Relaxed surfaces of Sc2Ni2CoSi (Cmcm)

Miller indices refer to the conventional cell with roughly a = 5.0 Å, b = 8.6 Å, c = 7.6 Å. A slab's termination, or an adsorbate's site, needn't be the most stable one. Unless it was free, the lattice is the bulk crystal's, which may come from another functional.

A (112) slab with H added as an adsorbate (Co6HNi12Sc12Si6), relaxed in RPBE with the first 21 atoms held:
37
Lattice="5.0674 0 0 -0.086 11.6425 0 0 0 23.275" pbc="T T F"
Sc 0.072 2.696 6.382
Ni 1.325 0.129 6.812
Co 3.882 0.163 6.889
Sc 2.489 9.152 6.911
Ni 0.037 5.363 7.224
Si 0.023 7.649 7.465
Si 2.583 1.908 7.582
Ni -0.03 9.992 7.859
Sc 2.542 6.047 7.957
Co 1.286 3.601 8.474
Ni 3.87 3.63 8.498
Sc 0.037 1.042 8.899
Sc 2.531 11.02 9.131
Co 1.306 8.403 9.331
Ni 3.77 8.376 9.334
Sc 0.033 5.772 9.757
Ni 2.599 2.009 10.027
Si 2.577 4.381 10.388
Si 0 10.202 10.388
Ni 2.554 6.753 10.748
Sc 0.053 2.989 11.018
Ni 1.375 0.379 11.448
Co 3.846 0.351 11.457
Sc 2.537 9.388 11.632
Sc 0.056 7.716 11.886
Ni 1.29 5.136 12.272
Co 3.871 5.165 12.294
Sc 2.613 2.734 12.823
Ni 0.012 10.449 12.955
Si 2.58 6.843 13.204
Si 0.054 1.152 13.308
Ni 0.052 3.42 13.555
Sc 2.558 11.29 13.839
Co 1.301 8.605 13.903
Ni 3.813 8.625 13.994
Sc 0.022 6.023 14.396
H 0.064 9.633 14.463

A (112) slab with H added as an adsorbate (Co6HNi12Sc12Si6), relaxed in RPBE with the first 21 atoms held:
37
Lattice="5.0674 0 0 -0.086 11.6425 0 0 0 23.275" pbc="T T F"
Sc 0.072 2.696 6.382
Ni 1.325 0.129 6.812
Co 3.882 0.163 6.889
Sc 2.489 9.152 6.911
Ni 0.037 5.363 7.224
Si 0.023 7.649 7.465
Si 2.583 1.908 7.582
Ni -0.03 9.992 7.859
Sc 2.542 6.047 7.957
Co 1.286 3.601 8.474
Ni 3.87 3.63 8.498
Sc 0.037 1.042 8.899
Sc 2.531 11.02 9.131
Co 1.306 8.403 9.331
Ni 3.77 8.376 9.334
Sc 0.033 5.772 9.757
Ni 2.599 2.009 10.027
Si 2.577 4.381 10.388
Si 0 10.202 10.388
Ni 2.554 6.753 10.748
Sc 0.053 2.989 11.018
Ni 1.392 0.383 11.422
Co 3.837 0.354 11.418
Sc 2.534 9.366 11.645
Sc 0.048 7.707 11.909
Ni 1.269 5.14 12.252
Co 3.864 5.159 12.273
Sc 2.625 2.8 12.877
Ni 0.034 10.428 12.915
Si 0.056 1.154 13.232
Si 2.571 6.84 13.209
Ni 0.071 3.39 13.73
Sc 2.575 11.282 13.826
Co 1.292 8.628 13.878
Ni 3.835 8.645 13.959
Sc 0.009 5.954 14.419
H 0.156 4.074 15.208

A (112) slab with H added as an adsorbate (Co6HNi12Sc12Si6), relaxed in RPBE with the first 21 atoms held:
37
Lattice="5.0674 0 0 -0.086 11.6425 0 0 0 23.275" pbc="T T F"
Sc 0.072 2.696 6.382
Ni 1.325 0.129 6.812
Co 3.882 0.163 6.889
Sc 2.489 9.152 6.911
Ni 0.037 5.363 7.224
Si 0.023 7.649 7.465
Si 2.583 1.908 7.582
Ni -0.03 9.992 7.859
Sc 2.542 6.047 7.957
Co 1.286 3.601 8.474
Ni 3.87 3.63 8.498
Sc 0.037 1.042 8.899
Sc 2.531 11.02 9.131
Co 1.306 8.403 9.331
Ni 3.77 8.376 9.334
Sc 0.033 5.772 9.757
Ni 2.599 2.009 10.027
Si 2.577 4.381 10.388
Si 0 10.202 10.388
Ni 2.554 6.753 10.748
Sc 0.053 2.989 11.018
Ni 1.382 0.381 11.443
Co 3.849 0.35 11.452
Sc 2.55 9.391 11.619
Sc 0.05 7.726 11.89
Ni 1.282 5.132 12.276
Co 3.867 5.168 12.299
Sc 2.613 2.721 12.816
Ni 0.039 10.395 12.907
Si 2.559 6.847 13.192
Si 0.066 1.109 13.314
Ni 0.048 3.394 13.541
Sc 2.575 11.251 13.852
Co 1.249 8.546 13.988
Ni 3.768 8.641 14.026
Sc 0.009 6.034 14.405
H 0 8.203 15.002

A (112) slab with NH2 added as an adsorbate (Co6H2NNi12Sc12Si6), relaxed in RPBE with the first 21 atoms held:
39
Lattice="5.0674 0 0 -0.086 11.6425 0 0 0 23.275" pbc="T T F"
Sc 0.072 2.696 6.382
Ni 1.325 0.129 6.812
Co 3.882 0.163 6.889
Sc 2.489 9.152 6.911
Ni 0.037 5.363 7.224
Si 0.023 7.649 7.465
Si 2.583 1.908 7.582
Ni -0.03 9.992 7.859
Sc 2.542 6.047 7.957
Co 1.286 3.601 8.474
Ni 3.87 3.63 8.498
Sc 0.037 1.042 8.899
Sc 2.531 11.02 9.131
Co 1.306 8.403 9.331
Ni 3.77 8.376 9.334
Sc 0.033 5.772 9.757
Ni 2.599 2.009 10.027
Si 2.577 4.381 10.388
Si 0 10.202 10.388
Ni 2.554 6.753 10.748
Sc 0.053 2.989 11.018
Ni 1.389 0.382 11.425
Co 3.841 0.353 11.426
Sc 2.536 9.369 11.64
Sc 0.051 7.705 11.905
Ni 1.264 5.137 12.262
Co 3.87 5.15 12.268
Sc 2.623 2.744 12.8
Ni 0.037 10.428 12.914
Si 0.062 1.158 13.243
Si 2.581 6.841 13.201
Ni 0.072 3.393 13.763
Sc 2.583 11.285 13.82
Co 1.302 8.633 13.87
Ni 3.84 8.65 13.955
Sc 0.025 6.031 14.47
N 0.112 4.274 15.669
H 4.399 3.889 16.207
H 0.955 3.973 16.165

A (112) slab with NH2 added as an adsorbate (Co6H2NNi12Sc12Si6), relaxed in RPBE with the first 21 atoms held:
39
Lattice="5.0674 0 0 -0.086 11.6425 0 0 0 23.275" pbc="T T F"
Sc 0.072 2.696 6.382
Ni 1.325 0.129 6.812
Co 3.882 0.163 6.889
Sc 2.489 9.152 6.911
Ni 0.037 5.363 7.224
Si 0.023 7.649 7.465
Si 2.583 1.908 7.582
Ni -0.03 9.992 7.859
Sc 2.542 6.047 7.957
Co 1.286 3.601 8.474
Ni 3.87 3.63 8.498
Sc 0.037 1.042 8.899
Sc 2.531 11.02 9.131
Co 1.306 8.403 9.331
Ni 3.77 8.376 9.334
Sc 0.033 5.772 9.757
Ni 2.599 2.009 10.027
Si 2.577 4.381 10.388
Si 0 10.202 10.388
Ni 2.554 6.753 10.748
Sc 0.053 2.989 11.018
Co 3.834 0.346 11.39
Ni 1.408 0.371 11.415
Sc 2.537 9.411 11.682
Sc 0.046 7.72 11.867
Ni 1.288 5.127 12.271
Co 3.861 5.158 12.299
Ni 0.027 10.403 12.925
Si 0.046 1.099 13.143
Sc 2.601 2.662 13.076
Si 2.568 6.854 13.191
Ni 0.043 3.396 13.493
Co 1.249 8.572 13.897
Ni 3.823 8.621 13.975
Sc 2.55 11.293 13.984
Sc 0.009 6.068 14.382
N 2.599 1.483 15.11
H 1.762 1.713 15.653
H 3.417 1.742 15.669

A (011) slab with H added as an adsorbate (Co6HNi12Sc12Si6), relaxed in RPBE with the first 21 atoms held:
37
Lattice="5.0243 0 0 0 11.6988 0 0 0 23.325" pbc="T T F"
Sc 0 11.582 6.387
Ni 1.237 2.524 6.831
Ni 3.788 2.524 6.831
Sc 2.512 5.102 6.887
Co 0 8.866 7.289
Si 0 6.601 7.455
Si 2.512 0.757 7.627
Co 0 4.293 7.907
Sc 2.512 8.243 7.959
Ni 1.236 10.682 8.475
Ni 3.789 10.682 8.475
Sc 0 1.563 8.943
Sc 2.512 3.258 9.147
Ni 1.29 5.928 9.373
Ni 3.734 5.928 9.373
Sc 0 8.527 9.729
Co 2.512 0.592 10.019
Si 0 4.084 10.413
Si 2.512 9.933 10.413
Co 2.512 7.576 10.806
Sc 0 11.34 11.096
Ni 1.296 2.232 11.431
Ni 3.728 2.232 11.43
Sc 2.512 4.929 11.68
Sc 0 6.621 11.913
Ni 1.231 9.188 12.317
Ni 3.793 9.189 12.317
Co 0 3.853 12.909
Sc 2.512 11.531 12.992
Si 2.512 7.427 13.218
Si 0 1.527 13.33
Co 0 11.007 13.736
Sc 2.514 3.034 13.906
Ni 1.24 5.623 13.983
Ni 3.784 5.621 13.982
Sc 0 8.417 14.46
H 5.022 10.303 15.21

A (011) slab with H added as an adsorbate (Co6HNi12Sc12Si6), relaxed in RPBE with the first 21 atoms held:
37
Lattice="5.0243 0 0 0 11.6988 0 0 0 23.325" pbc="T T F"
Sc 0 11.582 6.387
Ni 1.237 2.524 6.831
Ni 3.788 2.524 6.831
Sc 2.512 5.102 6.887
Co 0 8.866 7.289
Si 0 6.601 7.455
Si 2.512 0.757 7.627
Co 0 4.293 7.907
Sc 2.512 8.243 7.959
Ni 1.236 10.682 8.475
Ni 3.789 10.682 8.475
Sc 0 1.563 8.943
Sc 2.512 3.258 9.147
Ni 1.29 5.928 9.373
Ni 3.734 5.928 9.373
Sc 0 8.527 9.729
Co 2.512 0.592 10.019
Si 0 4.084 10.413
Si 2.512 9.933 10.413
Co 2.512 7.576 10.806
Sc 0 11.34 11.096
Ni 1.287 2.247 11.464
Ni 3.737 2.247 11.464
Sc 2.512 4.908 11.662
Sc 0 6.61 11.879
Ni 1.239 9.18 12.343
Ni 3.785 9.18 12.343
Sc 2.512 11.615 12.875
Co 0 3.831 12.982
Si 2.512 7.412 13.208
Si 0 1.526 13.367
Co 0 10.977 13.546
Sc 2.512 3.031 13.914
Ni 1.25 5.662 14.02
Ni 3.775 5.662 14.02
Sc 0 8.333 14.437
H 0 4.519 14.493

A (011) slab with NH2 added as an adsorbate (Co6H2NNi12Sc12Si6), relaxed in RPBE with the first 21 atoms held:
39
Lattice="5.0243 0 0 0 11.6988 0 0 0 23.325" pbc="T T F"
Sc 0 11.582 6.387
Ni 1.237 2.524 6.831
Ni 3.788 2.524 6.831
Sc 2.512 5.102 6.887
Co 0 8.866 7.289
Si 0 6.601 7.455
Si 2.512 0.757 7.627
Co 0 4.293 7.907
Sc 2.512 8.243 7.959
Ni 1.236 10.682 8.475
Ni 3.789 10.682 8.475
Sc 0 1.563 8.943
Sc 2.512 3.258 9.147
Ni 1.29 5.928 9.373
Ni 3.734 5.928 9.373
Sc 0 8.527 9.729
Co 2.512 0.592 10.019
Si 0 4.084 10.413
Si 2.512 9.933 10.413
Co 2.512 7.576 10.806
Sc 0 11.34 11.096
Ni 1.293 2.237 11.433
Ni 3.731 2.237 11.434
Sc 2.512 4.929 11.671
Sc 0 6.62 11.905
Ni 1.228 9.197 12.327
Ni 3.798 9.196 12.327
Co 0.001 3.855 12.907
Sc 2.511 11.601 12.883
Si 2.513 7.424 13.207
Si 0 1.516 13.326
Co 5.023 11.001 13.785
Sc 2.51 3.036 13.896
Ni 1.241 5.619 13.98
Ni 3.784 5.618 13.979
Sc 5.024 8.313 14.504
N 0.005 10.096 15.664
H 0.826 10.436 16.171
H 4.224 10.447 16.189

A (011) slab with NH2 added as an adsorbate (Co6H2NNi12Sc12Si6), relaxed in RPBE with the first 21 atoms held:
39
Lattice="5.0243 0 0 0 11.6988 0 0 0 23.325" pbc="T T F"
Sc 0 11.582 6.387
Ni 1.237 2.524 6.831
Ni 3.788 2.524 6.831
Sc 2.512 5.102 6.887
Co 0 8.866 7.289
Si 0 6.601 7.455
Si 2.512 0.757 7.627
Co 0 4.293 7.907
Sc 2.512 8.243 7.959
Ni 1.236 10.682 8.475
Ni 3.789 10.682 8.475
Sc 0 1.563 8.943
Sc 2.512 3.258 9.147
Ni 1.29 5.928 9.373
Ni 3.734 5.928 9.373
Sc 0 8.527 9.729
Co 2.512 0.592 10.019
Si 0 4.084 10.413
Si 2.512 9.933 10.413
Co 2.512 7.576 10.806
Sc 0 11.34 11.096
Ni 1.306 2.243 11.412
Ni 3.719 2.243 11.412
Sc 2.512 4.878 11.713
Sc 0 6.597 11.877
Ni 1.24 9.188 12.352
Ni 3.785 9.188 12.352
Co 0 3.884 12.916
Si 0 1.573 13.214
Si 2.512 7.406 13.192
Sc 2.512 11.644 13.171
Co 0 11.005 13.479
Sc 2.512 3.021 14.05
Ni 1.231 5.654 14.001
Ni 3.794 5.654 14.001
Sc 0 8.265 14.429
N 2.512 1.186 15.181
H 1.685 0.951 15.737
H 3.34 0.951 15.737
